Relaxed structures from a DFT study of the reaction N-Hf(NH2)(NMe2)2* + NH3 → N-Hf(NH2)2(NMe2)* + HNMe2 (co-reactant's ligand exchange; following N-H* + Hf(NMe2)4 → N-Hf(NMe2)3* + HNMe2 and then N-Hf(NMe2)3* + NH3 → N-Hf(NH2)(NMe2)2* + HNMe2; the grafted Hf is bonded to one NH and one NH2 of the surface) on β-Si3N4(0001) with 6.0 NH2 and 6.0 NH per nm²

They can include metastable forms and reference structures, such as a clean host or a free molecule. Learned potentials proposed many of the starting structures, and made any amorphous part.

A slab (C4H61HfN73Si45), relaxed in r2SCAN+rVV10 with the first 60 atoms held:
184
Lattice="13.1581 0 0 -6.5791 11.3953 0 0 0 27.5" pbc="T T F"
H 10.907 0.976 6
H 6.859 1.361 6
H 1.971 1.461 6
H 4.328 4.775 6
H 0.28 5.159 6
H 8.55 5.26 6
H -2.251 8.573 6
H 6.859 8.958 6
H 1.971 9.058 6
H 4.546 1.866 6.36
H -0.657 2.727 6.36
H 9.269 3.005 6.359
H -2.033 5.664 6.36
H 5.922 6.525 6.36
H 2.689 6.803 6.359
H 4.546 9.463 6.36
H -0.657 10.323 6.36
H -3.89 10.602 6.359
N 8.772 0 7.197
Si 10.487 0.212 7.197
Si 7.731 1.379 7.197
Si 1.52 2.207 7.197
N -0.203 2.392 7.197
N 4.609 2.426 7.197
N 8.752 2.779 7.197
N 2.193 3.798 7.197
Si 3.908 4.011 7.197
Si 1.152 5.177 7.197
Si 8.099 6.006 7.197
N -1.97 6.225 7.197
N 6.376 6.191 7.197
N 2.173 6.577 7.197
N -4.386 7.597 7.197
Si -2.672 7.809 7.197
Si 7.731 8.975 7.197
Si 1.52 9.804 7.197
N -0.203 9.989 7.197
N 4.609 10.023 7.197
N -4.406 10.375 7.197
N 4.386 0 8.649
N 10.985 1.02 8.649
N 1.97 1.372 8.649
N 6.783 1.406 8.649
Si 5.059 1.591 8.649
Si -1.152 2.42 8.649
Si 9.251 3.586 8.649
N -2.193 3.799 8.649
N 4.406 4.818 8.649
N 0.203 5.205 8.649
N 8.549 5.171 8.649
Si -1.52 5.389 8.649
Si 5.427 6.218 8.649
Si 2.672 7.384 8.649
N 4.386 7.597 8.649
N -2.173 8.617 8.649
N 1.97 8.969 8.649
N 6.782 9.003 8.649
Si 5.059 9.188 8.649
Si -1.152 10.017 8.649
Si -3.908 11.183 8.649
N 8.772 0.001 10.134
Si 10.493 0.2 10.101
Si 7.736 1.389 10.104
Si 1.507 2.209 10.102
N -0.22 2.392 10.094
N 4.618 2.413 10.096
N 8.76 2.792 10.096
N 2.192 3.799 10.127
Si 3.913 3.998 10.103
Si 1.158 5.191 10.104
Si 8.084 6.006 10.101
N -1.967 6.211 10.091
N 6.36 6.189 10.096
N 2.181 6.592 10.092
N 8.771 7.596 10.135
Si -2.666 7.798 10.101
Si 7.738 8.988 10.103
Si 1.506 9.803 10.103
N -0.218 9.989 10.094
N 4.617 10.011 10.094
N -4.397 10.387 10.094
Si -1.501 5.386 11.547
N 4.386 0.002 11.648
N 10.992 1.003 11.559
N 1.95 1.374 11.554
N 6.796 1.423 11.561
Si 5.073 1.59 11.561
Si -1.16 2.411 11.556
Si 9.246 3.6 11.555
N 4.412 4.796 11.557
N 0.215 5.227 11.555
N 8.527 5.173 11.559
Si 5.411 6.201 11.556
Si 2.665 7.397 11.556
N 4.386 7.594 11.643
N -2.168 8.601 11.555
N 1.954 8.974 11.558
N 6.793 9.02 11.557
Si 5.073 9.177 11.552
Si -1.163 10.008 11.555
Si -3.911 11.2 11.555
N -2.194 3.799 11.655
N -0.158 2.426 12.939
N 4.56 2.453 12.943
N 8.759 2.72 12.942
N -2.059 6.247 12.92
N 6.415 6.218 12.941
N 2.18 6.521 12.933
N -0.156 10.02 12.935
N 4.553 10.036 12.935
N -4.402 10.321 12.936
Si 10.476 0.215 13.01
Si 7.721 1.358 13.026
Si 1.542 2.209 13.021
Si 3.891 4.026 13.026
Si 1.138 5.165 13.04
Si 8.106 6.018 13.01
Si -2.692 7.835 13.017
Si 7.717 8.968 13.022
Si 1.536 9.8 13.025
N 8.776 -0.001 13.193
N 2.189 3.799 13.168
N 8.763 7.602 13.188
H 4.137 1.826 13.629
H 9.512 2.678 13.624
H -0.472 3.133 13.603
H -2.527 5.616 13.566
H 2.936 6.484 13.615
H 6.068 6.889 13.626
H 4.127 9.401 13.611
H -3.655 10.292 13.629
H -0.505 10.682 13.627
H -0.636 5.821 14.229
N 10.989 1.072 14.447
N 6.726 1.297 14.433
N 2.088 1.388 14.434
N 4.321 4.923 14.436
N 0.14 5.179 14.422
N 8.646 5.172 14.444
N -2.235 8.716 14.428
N 6.719 8.9 14.432
N 2.083 8.965 14.436
H 1.782 0.433 14.548
H 12 1.162 14.493
H 8.278 4.228 14.512
H 6.034 2.018 14.569
H 5.298 5.108 14.608
H 1.736 8.025 14.578
H -1.252 8.901 14.567
H 6.038 9.636 14.553
H 10.654 0.591 15.275
H 7.198 1.055 15.292
H 1.886 1.938 15.267
H 3.83 4.652 15.279
H 8.395 5.695 15.276
H -2.669 8.4 15.284
H 7.221 8.72 15.29
H 2.002 9.502 15.289
H 11.153 2.966 15.409
H 10.562 4.467 15.46
N -1.968 3.831 15.958
H 2.572 6.266 16.001
Hf 0.264 4.799 16.438
N 2.005 5.858 16.734
H -2.575 6.339 16.706
H 10.732 3.637 16.844
H 0.542 0.865 16.912
H -0.881 1.903 17.001
N 0.962 2.936 17.098
H 2.749 1.795 17.261
C 0.134 1.779 17.377
H 2.938 3.551 17.463
H 2.364 6.201 17.617
C 2.282 2.707 17.669
C -2.129 6.508 17.692
N -0.902 5.771 17.835
H -1.977 7.597 17.792
H 0.064 1.576 18.458
H -2.878 6.226 18.452
H 2.23 2.567 18.762
C -0.273 6.026 19.112
H 0.626 5.41 19.231
H 0.03 7.079 19.23
H -0.942 5.78 19.952

A slab (C4H61HfN73Si45), relaxed in r2SCAN+rVV10 with the first 60 atoms held:
184
Lattice="13.1581 0 0 -6.5791 11.3953 0 0 0 27.5" pbc="T T F"
H 10.907 0.976 6
H 6.859 1.361 6
H 1.971 1.461 6
H 4.328 4.775 6
H 0.28 5.159 6
H 8.55 5.26 6
H -2.251 8.573 6
H 6.859 8.958 6
H 1.971 9.058 6
H 4.546 1.866 6.36
H -0.657 2.727 6.36
H 9.269 3.005 6.359
H -2.033 5.664 6.36
H 5.922 6.525 6.36
H 2.689 6.803 6.359
H 4.546 9.463 6.36
H -0.657 10.323 6.36
H -3.89 10.602 6.359
N 8.772 0 7.197
Si 10.487 0.212 7.197
Si 7.731 1.379 7.197
Si 1.52 2.207 7.197
N -0.203 2.392 7.197
N 4.609 2.426 7.197
N 8.752 2.779 7.197
N 2.193 3.798 7.197
Si 3.908 4.011 7.197
Si 1.152 5.177 7.197
Si 8.099 6.006 7.197
N -1.97 6.225 7.197
N 6.376 6.191 7.197
N 2.173 6.577 7.197
N -4.386 7.597 7.197
Si -2.672 7.809 7.197
Si 7.731 8.975 7.197
Si 1.52 9.804 7.197
N -0.203 9.989 7.197
N 4.609 10.023 7.197
N -4.406 10.375 7.197
N 4.386 0 8.649
N 10.985 1.02 8.649
N 1.97 1.372 8.649
N 6.783 1.406 8.649
Si 5.059 1.591 8.649
Si -1.152 2.42 8.649
Si 9.251 3.586 8.649
N -2.193 3.799 8.649
N 4.406 4.818 8.649
N 0.203 5.205 8.649
N 8.549 5.171 8.649
Si -1.52 5.389 8.649
Si 5.427 6.218 8.649
Si 2.672 7.384 8.649
N 4.386 7.597 8.649
N -2.173 8.617 8.649
N 1.97 8.969 8.649
N 6.782 9.003 8.649
Si 5.059 9.188 8.649
Si -1.152 10.017 8.649
Si -3.908 11.183 8.649
N 8.772 0.002 10.132
Si 10.494 0.201 10.102
Si 7.737 1.392 10.103
Si 1.504 2.207 10.106
N -0.22 2.393 10.097
N 4.616 2.412 10.094
N 8.758 2.793 10.095
N 2.193 3.798 10.139
Si 3.914 3.998 10.104
Si 1.157 5.189 10.108
Si 8.085 6.006 10.102
N -1.96 6.21 10.096
N 6.361 6.187 10.094
N 2.183 6.588 10.089
N -4.386 7.597 10.132
Si -2.664 7.794 10.102
Si 7.739 8.987 10.101
Si 1.506 9.807 10.098
N -0.219 9.988 10.093
N 4.618 10.011 10.094
N -4.401 10.391 10.094
Si 2.677 7.402 11.54
N 10.994 1.001 11.558
N 1.941 1.376 11.568
N 6.793 1.423 11.558
Si 5.071 1.581 11.553
Si -1.168 2.415 11.557
Si 9.244 3.604 11.556
N 10.961 3.803 11.644
N 4.416 4.792 11.563
N 0.222 5.229 11.567
N 8.526 5.174 11.558
Si -1.498 5.386 11.559
Si 5.418 6.202 11.555
N 4.394 7.596 11.636
N -2.165 8.593 11.558
N 1.954 8.973 11.55
N 6.798 9.02 11.557
Si 5.079 9.181 11.551
Si -1.168 10.003 11.55
Si -3.916 11.2 11.555
N -2.198 11.391 11.638
N 4.537 2.429 12.934
N -0.168 2.454 12.939
N 8.757 2.722 12.937
N -2.028 6.242 12.942
N 6.422 6.226 12.937
N 2.209 6.518 12.913
N -0.161 10.029 12.928
N 4.552 10.038 12.931
N -4.389 10.309 12.935
Si 10.478 0.219 13.017
Si 7.723 1.363 13.02
Si 1.523 2.215 13.033
Si 3.898 4.013 13.025
Si 8.115 6.007 13.022
Si -2.682 7.819 13.023
Si 7.726 8.958 13.02
Si 1.531 9.811 13.003
Si 1.145 5.182 13.05
N 2.191 3.802 13.217
N 8.772 7.595 13.189
N 2.193 11.393 13.184
H 4.133 1.798 13.624
H 9.514 2.677 13.619
H -0.525 3.09 13.649
H -2.46 5.609 13.615
H 2.949 6.518 13.607
H 6.08 6.898 13.623
H 4.17 9.406 13.632
H -3.623 10.249 13.608
H -0.498 10.708 13.609
H 1.762 0.357 14.411
N 10.924 1.102 14.426
N 2.01 1.339 14.445
N 6.722 1.295 14.428
N 8.673 5.172 14.428
H -0.533 5.891 14.437
N -2.233 8.722 14.427
N 2.019 8.941 14.429
N 6.723 8.904 14.429
N 4.42 4.849 14.454
H 5.417 5.03 14.479
N 0.256 5.25 14.502
H 1.602 8.015 14.459
H -1.253 8.934 14.546
H 11.894 1.34 14.575
H 6.048 2.036 14.557
H 8.374 4.218 14.566
H 6.079 9.671 14.563
H 10.491 0.779 15.28
H 7.22 1.099 15.285
H 1.623 1.748 15.29
H 4.121 4.344 15.29
H 8.632 5.704 15.286
H -2.642 8.388 15.289
H 7.23 8.706 15.281
H 1.777 9.463 15.264
H 3.413 6.123 15.669
H 10.777 2.874 16.147
H 2.977 2.764 16.235
H 2.535 7.403 16.196
H -1.901 4.559 16.31
Hf 0.938 4.701 16.376
N 2.704 6.415 16.352
H 0.297 7.657 16.582
N -0.391 3.184 16.834
N 2.631 3.541 16.786
C -1.79 3.567 16.76
H 12.417 1.093 16.935
H 3.135 6.329 17.267
C -0.236 1.907 17.484
H 0.822 1.652 17.569
C 0.027 7.377 17.605
H 2.999 3.419 17.723
H 10.908 3.609 17.762
N 0.153 5.952 17.809
H -1.012 7.712 17.76
H 0.654 7.968 18.296
H -0.667 1.905 18.501
C -0.404 5.56 19.084
H -0.34 4.478 19.212
H -1.464 5.851 19.173
H 0.125 6.033 19.926

A slab (C4H61HfN73Si45), relaxed in r2SCAN+rVV10 with the first 60 atoms held:
184
Lattice="13.1581 0 0 -6.5791 11.3953 0 0 0 27.5" pbc="T T F"
H 10.907 0.976 6
H 6.859 1.361 6
H 1.971 1.461 6
H 4.328 4.775 6
H 0.28 5.159 6
H 8.55 5.26 6
H -2.251 8.573 6
H 6.859 8.958 6
H 1.971 9.058 6
H 4.546 1.866 6.36
H -0.657 2.727 6.36
H 9.268 3.005 6.359
H -2.033 5.664 6.36
H 5.922 6.525 6.36
H 2.69 6.803 6.359
H 4.546 9.463 6.36
H -0.657 10.323 6.36
H -3.89 10.602 6.359
N 8.772 0 7.197
Si 10.487 0.212 7.197
Si 7.731 1.378 7.197
Si 1.52 2.207 7.197
N -0.203 2.392 7.197
N 4.609 2.426 7.197
N 8.752 2.779 7.197
N 2.193 3.798 7.197
Si 3.908 4.011 7.197
Si 1.152 5.177 7.197
Si 8.099 6.006 7.197
N -1.97 6.225 7.197
N 6.376 6.19 7.197
N 2.173 6.577 7.197
N -4.386 7.597 7.197
Si -2.672 7.809 7.197
Si 7.731 8.975 7.197
Si 1.52 9.804 7.197
N -0.203 9.989 7.197
N 4.609 10.023 7.197
N -4.406 10.375 7.197
N 4.386 0 8.649
N 10.985 1.02 8.649
N 1.97 1.372 8.649
N 6.782 1.406 8.649
Si 5.059 1.591 8.649
Si -1.152 2.42 8.649
Si 9.251 3.586 8.649
N -2.193 3.798 8.649
N 4.406 4.818 8.649
N 0.203 5.205 8.649
N 8.549 5.171 8.649
Si -1.52 5.39 8.649
Si 5.427 6.218 8.649
Si 2.672 7.384 8.649
N 4.386 7.597 8.649
N -2.173 8.617 8.649
N 1.97 8.969 8.649
N 6.782 9.003 8.649
Si 5.059 9.188 8.649
Si -1.152 10.017 8.649
Si -3.908 11.183 8.649
N 8.772 0.001 10.132
Si 10.493 0.202 10.103
Si 7.738 1.391 10.102
Si 1.505 2.208 10.105
N -0.221 2.394 10.098
N 4.617 2.413 10.094
N 8.76 2.793 10.096
N 2.192 3.799 10.13
Si 3.912 3.998 10.101
Si 1.156 5.189 10.108
Si 8.085 6.006 10.102
N -1.962 6.209 10.096
N 6.361 6.19 10.094
N 2.182 6.589 10.091
N -4.386 7.596 10.132
Si -2.664 7.795 10.102
Si 7.739 8.987 10.102
Si 1.505 9.806 10.099
N -0.22 9.987 10.094
N 4.617 10.011 10.094
N -4.4 10.39 10.095
Si 2.674 7.4 11.545
N 10.991 1 11.559
N 1.945 1.378 11.56
N 6.794 1.419 11.557
Si 5.073 1.579 11.552
Si -1.163 2.409 11.562
Si 9.245 3.602 11.558
N 4.417 4.799 11.558
N 0.219 5.23 11.567
N 8.521 5.173 11.56
Si -1.5 5.386 11.56
Si 5.417 6.207 11.553
N 4.391 7.598 11.639
N -2.168 8.595 11.559
N 1.954 8.972 11.552
N 6.796 9.016 11.556
Si 5.078 9.184 11.552
Si -1.169 10.003 11.553
Si -3.919 11.202 11.559
N -2.198 11.391 11.642
N -2.195 3.799 11.652
N -0.16 2.421 12.946
N 4.551 2.433 12.933
N 8.755 2.722 12.94
N -2.042 6.242 12.94
N 6.409 6.223 12.946
N 2.206 6.514 12.922
N -0.16 10.025 12.932
N 4.557 10.04 12.934
N -4.412 10.327 12.94
Si 10.481 0.221 13.021
Si 7.723 1.361 13.02
Si 1.536 2.208 13.033
Si 3.893 4.008 13.005
Si 1.147 5.169 13.048
Si 8.105 6.009 13.021
Si -2.692 7.825 13.021
Si 7.72 8.966 13.022
Si 1.534 9.811 13.006
N 2.194 3.799 13.17
N 8.762 7.597 13.184
N 2.195 11.393 13.185
H 4.105 1.801 13.599
H 9.514 2.673 13.619
H -2.501 5.609 13.596
H 2.942 6.526 13.62
H 6.083 6.921 13.615
H 4.171 9.408 13.632
H -3.671 10.305 13.639
H -0.496 10.706 13.612
H -0.518 3.052 13.66
H -0.588 5.846 14.333
N 10.917 1.103 14.436
N 6.722 1.286 14.426
N 2.111 1.411 14.444
N 8.664 5.176 14.426
H 1.62 8.011 14.448
N -2.244 8.723 14.427
N 2.038 8.936 14.424
N 6.717 8.893 14.431
H 6.026 2.009 14.542
N 4.402 4.811 14.476
H 5.391 5.043 14.464
N 0.219 5.235 14.48
H -1.264 8.937 14.539
H 1.782 0.479 14.648
H 11.887 1.325 14.609
H 8.373 4.219 14.562
H 6.075 9.66 14.576
H 4.224 4.154 15.235
H 10.456 0.794 15.28
H 7.212 1.096 15.288
H 2.135 2.006 15.269
H 8.626 5.706 15.285
H -2.636 8.367 15.288
H 7.226 8.682 15.279
H 1.812 9.449 15.269
H 3.262 5.864 15.724
H 10.498 3.072 16.008
H -2.11 4.74 16.05
H 2.397 7.173 16.189
H 0.189 7.84 16.286
N 2.564 6.196 16.407
Hf 0.604 4.797 16.459
C -2.133 3.811 16.628
N -0.793 3.374 16.979
N 2.147 3.496 17.045
H 11.855 1.334 17.218
H 3.088 3.745 17.323
H 3 6.181 17.323
C -0.11 7.692 17.328
H -1.084 8.193 17.449
H 1.956 2.598 17.473
H 10.414 4.006 17.526
N -0.193 6.288 17.649
C -0.835 2.171 17.763
H 0.603 8.242 17.97
H 0.168 1.851 18.053
H 11.74 2.304 18.691
C -0.77 6.086 18.959
H -1.773 6.536 19.035
H -0.862 5.02 19.173
H -0.16 6.54 19.758

A slab (C2H54HfN72Si45), relaxed in r2SCAN+rVV10 with the first 60 atoms held:
174
Lattice="13.1581 0 0 -6.5791 11.3953 0 0 0 27.5" pbc="T T F"
H 10.907 0.976 6
H 6.859 1.361 6
H 1.971 1.461 6
H 4.328 4.775 6
H 0.28 5.159 6
H 8.55 5.26 6
H -2.251 8.573 6
H 6.859 8.958 6
H 1.971 9.058 6
H 4.546 1.866 6.36
H -0.657 2.727 6.36
H 9.269 3.005 6.359
H -2.033 5.664 6.36
H 5.922 6.525 6.36
H 2.689 6.803 6.359
H 4.546 9.463 6.36
H -0.657 10.323 6.36
H -3.89 10.602 6.359
N 8.772 0 7.197
Si 10.487 0.212 7.197
Si 7.731 1.379 7.197
Si 1.52 2.207 7.197
N -0.203 2.392 7.197
N 4.609 2.426 7.197
N 8.752 2.779 7.197
N 2.193 3.798 7.197
Si 3.908 4.011 7.197
Si 1.152 5.177 7.197
Si 8.099 6.006 7.197
N -1.97 6.225 7.197
N 6.376 6.191 7.197
N 2.173 6.577 7.197
N -4.386 7.597 7.197
Si -2.672 7.809 7.197
Si 7.731 8.975 7.197
Si 1.52 9.804 7.197
N -0.203 9.989 7.197
N 4.609 10.023 7.197
N -4.406 10.375 7.197
N 4.386 0 8.649
N 10.985 1.02 8.649
N 1.97 1.372 8.649
N 6.783 1.406 8.649
Si 5.059 1.591 8.649
Si -1.152 2.42 8.649
Si 9.251 3.586 8.649
N -2.193 3.799 8.649
N 4.406 4.818 8.649
N 0.203 5.205 8.649
N 8.549 5.171 8.649
Si -1.52 5.389 8.649
Si 5.427 6.218 8.649
Si 2.672 7.384 8.649
N 4.386 7.597 8.649
N -2.173 8.617 8.649
N 1.97 8.969 8.649
N 6.782 9.003 8.649
Si 5.059 9.188 8.649
Si -1.152 10.017 8.649
Si -3.908 11.183 8.649
Si 10.491 0.198 10.1
Si 7.74 1.388 10.1
Si 1.508 2.213 10.09
N -0.217 2.388 10.091
N 4.613 2.414 10.097
N 8.757 2.794 10.095
N 2.192 3.801 10.135
Si 3.913 4.004 10.102
Si 1.157 5.193 10.109
Si 8.085 6.009 10.1
N -1.957 6.21 10.1
N 6.36 6.193 10.092
N 2.18 6.593 10.097
N -4.386 7.599 10.129
Si -2.664 7.795 10.103
Si 7.737 8.988 10.103
Si 1.508 9.803 10.102
N -0.217 9.987 10.094
N 4.619 10.011 10.095
N -4.397 10.389 10.096
N 2.193 11.394 10.124
N 1.974 1.381 11.539
Si 5.077 1.581 11.549
Si -1.172 2.404 11.544
N 4.401 4.813 11.55
N 10.977 1.006 11.552
N 6.795 1.406 11.553
Si 9.245 3.609 11.555
N 0.223 5.209 11.566
N 8.539 5.184 11.554
Si -1.494 5.386 11.567
Si 5.416 6.215 11.553
Si 2.665 7.4 11.564
N -2.169 8.6 11.557
N 1.952 8.975 11.557
N 6.799 9.028 11.56
Si 5.076 9.192 11.562
Si -1.16 9.999 11.553
Si -3.904 11.194 11.555
N -2.188 11.389 11.647
N -2.192 3.799 11.654
N 4.385 7.605 11.653
N -0.156 2.388 12.915
N 4.572 2.463 12.922
N 8.737 2.739 12.936
N 6.436 6.243 12.922
N 2.163 6.53 12.947
N -0.156 10.008 12.937
N 4.57 10.066 12.943
Si 10.475 0.24 13.028
Si 7.727 1.365 13.011
Si 1.537 2.225 12.969
Si 3.928 4.045 13.032
Si 8.128 6.023 13.015
N -1.995 6.256 12.95
Si -2.668 7.826 13.027
Si 7.728 8.975 13.026
Si 1.539 9.803 13.023
N -4.411 10.352 12.953
Si 1.128 5.172 13.061
N 8.764 0 13.174
N 2.214 3.796 13.211
N -4.375 7.614 13.182
H 9.498 2.681 13.613
H -0.52 3.033 13.615
H -2.391 5.63 13.65
H 2.907 6.495 13.644
H 6.093 6.916 13.606
H 4.158 9.433 13.628
H -3.66 10.299 13.64
H -0.542 10.619 13.651
H 4.703 1.93 13.771
N 10.84 1.151 14.436
N 4.391 4.934 14.416
N 8.686 5.194 14.424
N -2.235 8.735 14.439
N 6.729 8.899 14.431
N 2.101 8.984 14.432
N 6.742 1.356 14.454
N 0.304 4.961 14.527
H 5.363 5.2 14.477
N 1.818 1.516 14.556
H 8.391 4.238 14.558
H 1.805 8.034 14.598
H -1.245 8.851 14.608
H 6.048 9.629 14.577
H 1.307 0.646 14.673
H 11.748 1.472 14.74
H 2.789 1.311 14.764
H 6.401 2.262 14.753
H -0.469 5.572 14.75
H 7.213 0.915 15.234
H 10.253 0.958 15.233
H 4.051 4.502 15.28
H 8.633 5.725 15.282
H -2.694 8.399 15.275
H 7.203 8.649 15.287
H 2.119 9.526 15.284
Hf 1.187 3.583 15.883
H 3.743 2.427 16.431
H 0.634 6.692 16.398
N -0.221 2.235 16.543
H -0.098 1.233 16.596
N 3.148 3.235 16.567
H -0.959 2.497 17.183
H 3.498 3.73 17.378
N 0.877 4.885 17.432
C 0.695 6.319 17.42
H 1.526 6.84 17.923
H -0.226 6.612 17.951
H 1.107 3.319 18.815
C 0.973 4.402 18.794
H 1.823 4.856 19.33
H 0.067 4.643 19.373

A slab (C2H54HfN72Si45), relaxed in r2SCAN+rVV10 with the first 60 atoms held:
174
Lattice="13.1581 0 0 -6.5791 11.3953 0 0 0 27.5" pbc="T T F"
H 10.907 0.976 6
H 6.859 1.361 6
H 1.971 1.461 6
H 4.328 4.775 6
H 0.28 5.159 6
H 8.55 5.26 6
H -2.251 8.573 6
H 6.859 8.958 6
H 1.971 9.058 6
H 4.546 1.866 6.36
H -0.657 2.727 6.36
H 9.269 3.005 6.359
H -2.033 5.664 6.36
H 5.922 6.525 6.36
H 2.689 6.803 6.359
H 4.546 9.463 6.36
H -0.657 10.323 6.36
H -3.89 10.602 6.359
N 8.772 0 7.197
Si 10.487 0.212 7.197
Si 7.731 1.379 7.197
Si 1.52 2.207 7.197
N -0.203 2.392 7.197
N 4.609 2.426 7.197
N 8.752 2.779 7.197
N 2.193 3.798 7.197
Si 3.908 4.011 7.197
Si 1.152 5.177 7.197
Si 8.099 6.006 7.197
N -1.97 6.225 7.197
N 6.376 6.191 7.197
N 2.173 6.577 7.197
N -4.386 7.597 7.197
Si -2.672 7.809 7.197
Si 7.731 8.975 7.197
Si 1.52 9.804 7.197
N -0.203 9.989 7.197
N 4.609 10.023 7.197
N -4.406 10.375 7.197
N 4.386 0 8.649
N 10.985 1.02 8.649
N 1.97 1.372 8.649
N 6.783 1.406 8.649
Si 5.059 1.591 8.649
Si -1.152 2.42 8.649
Si 9.251 3.586 8.649
N -2.193 3.799 8.649
N 4.406 4.818 8.649
N 0.203 5.205 8.649
N 8.549 5.171 8.649
Si -1.52 5.389 8.649
Si 5.427 6.218 8.649
Si 2.672 7.384 8.649
N 4.386 7.597 8.649
N -2.173 8.617 8.649
N 1.97 8.969 8.649
N 6.782 9.003 8.649
Si 5.059 9.188 8.649
Si -1.152 10.017 8.649
Si -3.908 11.183 8.649
N 8.772 -0.001 10.126
Si 10.491 0.198 10.101
Si 7.74 1.389 10.101
Si 1.507 2.214 10.089
N -0.217 2.388 10.091
N 4.615 2.414 10.098
N 8.757 2.795 10.096
N 2.193 3.801 10.139
Si 3.914 4.004 10.104
Si 1.158 5.194 10.107
Si 8.085 6.008 10.102
N -1.957 6.211 10.099
N 6.359 6.189 10.094
N 2.181 6.593 10.096
N -4.386 7.598 10.129
Si -2.664 7.795 10.103
Si 7.737 8.987 10.103
Si 1.508 9.804 10.102
N -0.217 9.987 10.093
N 4.619 10.011 10.095
N -4.397 10.389 10.095
N 1.973 1.38 11.536
Si -1.173 2.406 11.543
N 10.98 1.005 11.552
N 6.797 1.409 11.556
Si 5.078 1.58 11.551
Si 9.246 3.608 11.556
N 4.399 4.81 11.557
N 0.223 5.21 11.562
N 8.536 5.182 11.556
Si -1.495 5.387 11.565
Si 5.415 6.214 11.555
Si 2.667 7.401 11.561
N -2.17 8.6 11.556
N 1.953 8.976 11.557
N 6.799 9.027 11.56
Si 5.077 9.191 11.561
Si -1.159 9.999 11.553
Si -3.904 11.193 11.553
N -2.187 11.389 11.646
N -2.192 3.8 11.651
N 4.386 7.604 11.651
N -0.157 2.396 12.913
N 4.562 2.457 12.922
N 8.743 2.736 12.938
N 6.434 6.244 12.926
N -1.998 6.258 12.946
N 2.169 6.527 12.941
N -0.154 10.012 12.935
N 4.569 10.062 12.941
N -4.41 10.349 12.95
Si 10.48 0.238 13.028
Si 7.73 1.365 13.016
Si 1.532 2.219 12.965
Si 3.924 4.04 13.037
Si 8.127 6.022 13.019
Si -2.671 7.826 13.026
Si 7.727 8.975 13.026
Si 1.541 9.803 13.024
Si 1.121 5.182 13.058
N 8.77 0 13.182
N 2.204 3.795 13.236
N -4.378 7.614 13.183
H 9.504 2.682 13.617
H -0.515 3.046 13.613
H 2.903 6.5 13.648
H 6.095 6.925 13.604
H 4.164 9.43 13.631
H -3.662 10.3 13.64
H -0.536 10.632 13.644
H -2.372 5.631 13.656
H 4.665 1.92 13.772
N 10.87 1.146 14.434
N 4.4 4.92 14.425
N 8.681 5.192 14.428
N -2.231 8.732 14.436
N 6.73 8.901 14.433
N 2.093 8.977 14.432
N 6.741 1.351 14.454
N 1.813 1.501 14.544
N 0.291 4.983 14.518
H 5.369 5.205 14.461
H 8.39 4.234 14.556
H 1.801 8.023 14.587
H -1.242 8.86 14.596
H 6.058 9.638 14.587
H 1.265 0.656 14.679
H 2.778 1.263 14.741
H 11.798 1.447 14.702
H 6.365 2.246 14.741
H -0.426 5.652 14.765
H 7.22 0.932 15.241
H 10.32 0.917 15.249
H 4.108 4.462 15.287
H 8.607 5.718 15.287
H -2.684 8.399 15.277
H 7.207 8.648 15.286
H 2.086 9.511 15.289
Hf 1.306 3.622 15.813
H -1.577 4.112 16.448
H 3.638 2.118 16.538
N -0.245 2.491 16.562
N 3.176 3.018 16.581
H 10.813 2.567 16.815
H 12.246 0.524 16.983
H 0.848 0.745 16.974
C -1.445 3.177 16.996
H 1.018 6.041 17.081
C -0.098 1.223 17.239
N 1.405 5.117 17.212
H 3.676 3.579 17.259
H -1.418 3.415 18.071
H 1.765 5.047 18.153
H -0.109 1.338 18.335
